Relaxed structures: P4/nmm SmSF(001) on I-4 Cu2ZnSnS4(100)

4 cells of SmSF(001) on 1 of Cu2ZnSnS4(100), with [110] along [010]; the film is strained by −1.3% and −1.5% in the plane and +1.5% along its normal. The learned potential PET-MAD placed the film on the substrate, for up to three pairs of terminations. DFT then relaxed up to 6 Å on each side of the interface, with the rest of the substrate held and the rest of the film rigid, and the same atoms of each slab alone.

The interface (18 Cu, 24 F, 60 S, 24 Sm, 9 Sn and 9 Zn atoms), relaxed in r2SCAN+rVV10:
144
Lattice="5.3958 0 0 0 10.7689 0 0 0 60.48" pbc="T T F"
S 1.429 9.623 7.748
S 3.938 6.584 7.813
Sn 2.661 8.156 9.062
Zn 5.148 5.97 9.512
Cu 0.255 10.191 9.454
Cu 2.686 2.675 10.28
S 1.24 1.166 10.606
S 4.138 4.163 10.658
S 4.058 9.38 10.736
S 1.423 6.748 10.756
Cu 2.729 5.372 12.033
Cu 0.019 8.05 12.017
Zn 2.709 10.719 12.03
Sn 0.029 2.676 12.121
S 4.102 6.687 13.333
S 1.262 9.462 13.371
S 3.975 1.28 13.495
S 1.463 4.11 13.467
Cu 0 0 14.759
Cu 2.698 2.692 14.759
Zn 0 5.385 14.759
Sn 2.698 8.077 14.759
S 1.393 1.3 16.029
S 3.968 4.085 16.064
S 1.305 6.684 16.186
S 4.125 9.469 16.152
Zn 2.698 0 17.457
Sn 0 2.692 17.457
Cu 2.698 5.385 17.457
Cu 0 8.077 17.457
S 4.091 6.684 18.727
S 1.428 4.085 18.85
S 1.27 9.469 18.762
S 4.003 1.3 18.884
Cu 0 0 20.155
Cu 2.698 2.692 20.155
Zn 0 5.385 20.155
Sn 2.698 8.077 20.155
S 1.393 1.3 21.425
S 3.968 4.085 21.46
S 4.125 9.469 21.548
S 1.305 6.684 21.582
Zn 2.698 0 22.853
Sn 0 2.692 22.853
Cu 2.698 5.385 22.853
Cu 0 8.077 22.853
S 4.091 6.684 24.123
S 1.428 4.085 24.245
S 1.27 9.469 24.158
S 4.003 1.3 24.28
Cu 0 0 25.551
Cu 2.698 2.692 25.551
Zn 0 5.385 25.551
Sn 2.698 8.077 25.551
S 1.393 1.301 26.776
S 3.94 4.099 26.856
S 4.17 9.437 26.927
S 1.347 6.652 27.001
Zn 2.781 0.056 28.144
Sn 0.088 2.79 28.204
Cu 5.376 7.995 28.272
Cu 2.675 5.281 28.395
S 1.301 9.534 29.398
S 4.059 1.338 29.635
S 4.086 6.686 29.61
S 1.117 4.291 29.762
Cu 2.64 2.864 30.012
Cu 5.122 10.474 30.599
Sn 2.557 8.122 30.876
Zn 4.963 6.785 31.841
S 1.711 6.262 32.127
S 4.367 9.119 32.142
S 4.282 1.134 34.117
S 1.587 3.714 34.127
S 4.306 6.37 34.114
S 1.568 9.219 34.149
Sm 1.598 6.458 35.031
Sm 4.274 9.203 35.039
Sm 1.583 1.087 35.114
Sm 4.289 3.72 35.13
F 0.243 5.115 36.642
F 2.946 5.122 36.633
F 0.227 7.799 36.616
F 2.951 7.798 36.605
F 0.238 2.42 36.682
F 2.935 2.422 36.681
F 0.223 10.515 36.66
F 2.94 10.513 36.656
Sm 4.284 1.072 38.24
Sm 1.588 3.777 38.227
Sm 4.288 6.467 38.207
Sm 1.584 9.149 38.194
S 1.587 1.078 39.098
S 4.285 3.77 39.098
S 1.587 6.462 39.098
S 4.285 9.154 39.098
S 4.284 1.077 41.136
S 1.586 3.769 41.136
S 4.284 6.461 41.136
S 1.586 9.154 41.136
Sm 1.587 1.076 42.019
Sm 4.285 3.768 42.019
Sm 1.587 6.461 42.019
Sm 4.285 9.153 42.019
F 0.237 2.422 43.596
F 2.935 2.422 43.595
F 0.237 5.114 43.595
F 2.935 5.114 43.596
F 0.237 7.807 43.596
F 2.935 7.807 43.595
F 0.237 10.499 43.595
F 2.935 10.499 43.596
Sm 4.285 1.077 45.171
Sm 1.587 3.769 45.171
Sm 4.285 6.462 45.171
Sm 1.587 9.154 45.171
S 1.587 1.078 46.054
S 4.285 3.77 46.054
S 1.587 6.462 46.054
S 4.285 9.154 46.054
S 4.284 1.077 48.092
S 1.586 3.769 48.092
S 4.284 6.461 48.092
S 1.586 9.154 48.092
Sm 1.585 1.076 48.915
Sm 4.283 3.768 48.915
Sm 1.585 6.46 48.915
Sm 4.283 9.153 48.915
F 0.241 2.424 50.458
F 2.942 2.426 50.457
F 0.244 5.119 50.457
F 2.939 5.116 50.458
F 0.241 7.809 50.458
F 2.942 7.811 50.457
F 0.244 10.503 50.457
F 2.939 10.501 50.458
Sm 4.291 1.081 51.981
Sm 1.593 3.773 51.981
Sm 4.291 6.465 51.981
Sm 1.593 9.157 51.981
S 1.594 1.083 52.933
S 4.291 3.775 52.933
S 1.594 6.467 52.933
S 4.291 9.159 52.933

The strained slab of P4/nmm SmSF(001) alone (24 F, 24 S and 24 Sm atoms), relaxed in r2SCAN+rVV10:
72
Lattice="5.3958 0 0 0 10.7689 0 0 0 32" pbc="T T F"
S 4.273 1.075 6.514
S 1.575 3.767 6.515
S 4.273 6.459 6.514
S 1.575 9.151 6.514
Sm 1.575 1.075 7.489
Sm 4.273 3.767 7.49
Sm 1.575 6.459 7.489
Sm 4.273 9.151 7.489
F 0.225 2.419 9.057
F 2.924 2.42 9.057
F 0.227 5.112 9.057
F 2.922 5.112 9.057
F 0.225 7.804 9.057
F 2.925 7.805 9.057
F 0.227 10.497 9.057
F 2.922 10.496 9.057
Sm 4.272 1.073 10.627
Sm 1.574 3.765 10.627
Sm 4.272 6.457 10.627
Sm 1.574 9.149 10.627
S 1.574 1.072 11.505
S 4.272 3.765 11.505
S 1.574 6.457 11.505
S 4.272 9.149 11.505
S 4.271 1.071 13.544
S 1.574 3.764 13.544
S 4.271 6.456 13.544
S 1.574 9.148 13.544
Sm 1.574 1.071 14.427
Sm 4.272 3.763 14.427
Sm 1.574 6.455 14.427
Sm 4.272 9.147 14.427
F 0.224 2.417 16.003
F 2.923 2.417 16.002
F 0.225 5.109 16.002
F 2.922 5.109 16.003
F 0.224 7.801 16.003
F 2.923 7.801 16.002
F 0.225 10.493 16.002
F 2.922 10.493 16.003
Sm 4.272 1.072 17.578
Sm 1.574 3.764 17.578
Sm 4.272 6.456 17.578
Sm 1.574 9.149 17.578
S 1.574 1.072 18.461
S 4.272 3.765 18.461
S 1.574 6.457 18.461
S 4.272 9.149 18.461
S 4.271 1.071 20.5
S 1.574 3.764 20.5
S 4.271 6.456 20.5
S 1.574 9.148 20.5
Sm 1.573 1.071 21.323
Sm 4.271 3.763 21.323
Sm 1.573 6.455 21.323
Sm 4.271 9.147 21.323
F 0.228 2.419 22.866
F 2.929 2.421 22.865
F 0.231 5.113 22.865
F 2.926 5.111 22.866
F 0.228 7.803 22.866
F 2.929 7.806 22.865
F 0.231 10.498 22.865
F 2.926 10.495 22.866
Sm 4.279 1.075 24.389
Sm 1.581 3.767 24.389
Sm 4.279 6.46 24.389
Sm 1.581 9.152 24.389
S 1.581 1.077 25.341
S 4.279 3.769 25.341
S 1.581 6.462 25.341
S 4.279 9.154 25.341

The interface (18 Cu, 24 F, 60 S, 24 Sm, 9 Sn and 9 Zn atoms), relaxed in r2SCAN+rVV10:
144
Lattice="5.3958 0 0 0 10.7689 0 0 0 57.6" pbc="T T F"
S 1.843 4.797 6.591
S 3.369 6.274 6.695
Sn 2.123 8.341 7.806
Zn 5.387 5.524 7.981
Cu 2.264 3.329 8.181
Cu 0.347 10.395 8.571
S 1.499 1.409 9.114
S 4.068 4.079 9.267
S 4.008 9.297 9.279
S 1.252 6.74 9.49
Cu 2.706 5.37 10.585
Zn 2.773 10.751 10.577
Sn 0.036 2.68 10.669
Cu 5.345 8.118 10.732
S 4.066 6.667 11.936
S 1.294 9.521 11.947
S 1.458 4.083 12.045
S 4.011 1.289 12.062
Cu 0 0 13.342
Cu 2.698 2.692 13.342
Zn 0 5.385 13.342
Sn 2.698 8.077 13.342
S 1.393 1.3 14.612
S 3.968 4.085 14.647
S 4.125 9.469 14.735
S 1.305 6.684 14.769
Zn 2.698 0 16.04
Sn 0 2.692 16.04
Cu 2.698 5.385 16.04
Cu 0 8.077 16.04
S 4.091 6.684 17.31
S 1.27 9.469 17.345
S 1.428 4.085 17.432
S 4.003 1.3 17.467
Cu 0 0 18.738
Cu 2.698 2.692 18.738
Zn 0 5.385 18.738
Sn 2.698 8.077 18.738
S 1.393 1.3 20.008
S 3.968 4.085 20.043
S 4.125 9.469 20.13
S 1.305 6.684 20.165
Zn 2.698 0 21.435
Sn 0 2.692 21.435
Cu 2.698 5.385 21.435
Cu 0 8.077 21.435
S 4.091 6.684 22.706
S 1.27 9.469 22.741
S 1.428 4.085 22.828
S 4.003 1.3 22.863
Cu 0 0 24.133
Cu 2.698 2.692 24.133
Zn 0 5.385 24.133
Sn 2.698 8.077 24.133
S 1.377 1.314 25.384
S 3.963 4.067 25.395
S 1.291 6.698 25.531
S 4.09 9.514 25.532
Cu 2.635 5.356 26.798
Cu 0.039 8.159 26.814
Zn 2.61 0.074 26.919
Sn 5.385 2.706 26.857
S 4.105 6.667 27.86
S 1.509 3.974 28.179
S 1.344 9.412 28.191
S 4.163 1.161 28.252
Zn 0.048 5.342 29.329
Sn 3.228 8.279 29.569
Cu 3.863 2.162 30.192
Cu 0.288 9.095 30.268
S 3.758 4.35 30.442
S 1.244 6.971 30.46
S 3.803 1.536 32.33
S 1.073 9.776 32.318
S 1.119 4.203 32.477
S 3.856 7.048 32.503
Sm 3.825 4.316 33.255
Sm 1.138 6.953 33.31
Sm 1.111 1.638 33.418
Sm 3.825 9.655 33.374
F 2.464 0.248 34.882
F 5.148 0.26 34.9
F 2.493 2.907 34.924
F 5.134 2.909 34.924
F 2.474 5.64 34.912
F 5.173 5.637 34.916
F 2.443 8.367 34.9
F 5.192 8.371 34.92
Sm 3.814 1.606 36.509
Sm 1.119 4.296 36.453
Sm 3.819 6.977 36.455
Sm 1.117 9.671 36.503
S 1.118 1.599 37.361
S 3.816 4.291 37.361
S 1.118 6.984 37.361
S 3.816 9.676 37.361
S 3.815 1.598 39.399
S 1.117 4.29 39.399
S 3.815 6.982 39.399
S 1.117 9.675 39.399
Sm 1.118 1.597 40.282
Sm 3.816 4.29 40.282
Sm 1.118 6.982 40.282
Sm 3.816 9.674 40.282
F 2.466 0.251 41.859
F 5.164 0.251 41.857
F 2.466 2.943 41.857
F 5.164 2.943 41.859
F 2.466 5.636 41.859
F 5.164 5.636 41.857
F 2.466 8.328 41.857
F 5.164 8.328 41.859
Sm 3.816 1.599 43.434
Sm 1.118 4.291 43.434
Sm 3.816 6.983 43.434
Sm 1.118 9.675 43.434
S 1.118 1.599 44.316
S 3.816 4.291 44.316
S 1.118 6.984 44.316
S 3.816 9.676 44.316
S 3.815 1.598 46.355
S 1.117 4.29 46.355
S 3.815 6.982 46.355
S 1.117 9.675 46.355
Sm 1.116 1.597 47.178
Sm 3.814 4.289 47.178
Sm 1.116 6.982 47.178
Sm 3.814 9.674 47.178
F 2.47 0.253 48.721
F 5.171 0.256 48.72
F 2.473 2.948 48.72
F 5.168 2.945 48.721
F 2.47 5.638 48.721
F 5.171 5.64 48.72
F 2.473 8.332 48.72
F 5.168 8.33 48.721
Sm 3.822 1.602 50.244
Sm 1.124 4.294 50.244
Sm 3.822 6.986 50.244
Sm 1.124 9.678 50.244
S 1.124 1.604 51.196
S 3.822 4.296 51.196
S 1.124 6.988 51.196
S 3.822 9.681 51.196
